Crystal record: NdMnOTe2 (C2/m)

This crystal was modelled from LaMnOTe2 (C2/m; itself a constructed crystal) by replacing La by Nd.

VASP relaxed the cell in PBEsol, with PBE PAW potentials (O, Mn_pv, Te, Nd), a 520 eV cutoff, Gaussian smearing of 0.1 eV. A copy was also relaxed with the machine-learned potential PET-OMat-S.

Computing times, on virtual CPUs of a shared Intel Xeon server
Method | k-points | One run
PBEsol (VASP) | 9×9×4 | not given
PET-OMat-S | n/a | under 1 s on 1 CPU
PBEsol+DMFT (w2dynamics) | 10×10×4 | 11 min on 16 CPUs
One run is the wall time to compute the 10-atom cell from scratch, at fixed geometry with those k-points, plus any analysis of its bands, orbitals and charges, which differs between methods. DMFT's k-points and times are for primitive cells, which can have fewer atoms, and one run covers its bands and all the iterations of its loop.

The formation energy's elemental references include antiferromagnetic fcc Mn. PBEsol: Without U the 4f levels lie too near the Fermi level. The density of states is a broadened average over interpolated bands, and can be 20% or more from the value at the Fermi level itself. Bulk NdMnOTe2 was computed with parallel spins. At its relaxed geometry under PBEsol, one antiparallel start ends about 20 meV per magnetic atom higher, and no other order was tried.

The crystal is monoclinic (C2/m). Its primitive cell in POSCAR format:
NdMnOTe2
1.0
5.8784 -1.9849 -0.1012
5.8784 1.9849 -0.1012
-0.1841 0 8.9758
O Mn Te Nd
2 2 4 2
Direct
0.3364 0.3364 0.552
0.6636 0.6636 0.448
0 0 0
0.5 0.5 0.5
0.0565 0.0565 0.7119
0.9435 0.9435 0.2881
0.3539 0.3539 0.959
0.6461 0.6461 0.041
0.2212 0.2212 0.3317
0.7788 0.7788 0.6683

Property | PBEsol | PET-OMat-S
Formation energy (eV/atom) | −1.491 | n/a
Spin moment per atom (μB) | 1.38 | n/a
Volume per atom (Å³) | 20.94 | 23.00
Bulk modulus (GPa) | n/a | 63
Density of states at E_F (states/eV per atom) | 1.06 | n/a

It has no band gap in PBEsol, and the states at the Fermi level are mainly Nd f. Dynamical mean-field theory (PBEsol+DMFT in w2dynamics; U = 6.8 eV and J = 0.76 eV on Mn d; a static U of 8 eV on O p and 2 eV on Te p; no 4f states) describes the paramagnet at 600 K. Such results depend on U and J, and some true Mott insulators stay metals. The paramagnet is a metal whose carriers scatter off the localised d electrons of Mn, so no mass enhancement is given. It has unscreened d moments of up to 4.3 μB.

At 0 K, PET-OMat-S finds no imaginary vibration in a supercell of 40 atoms.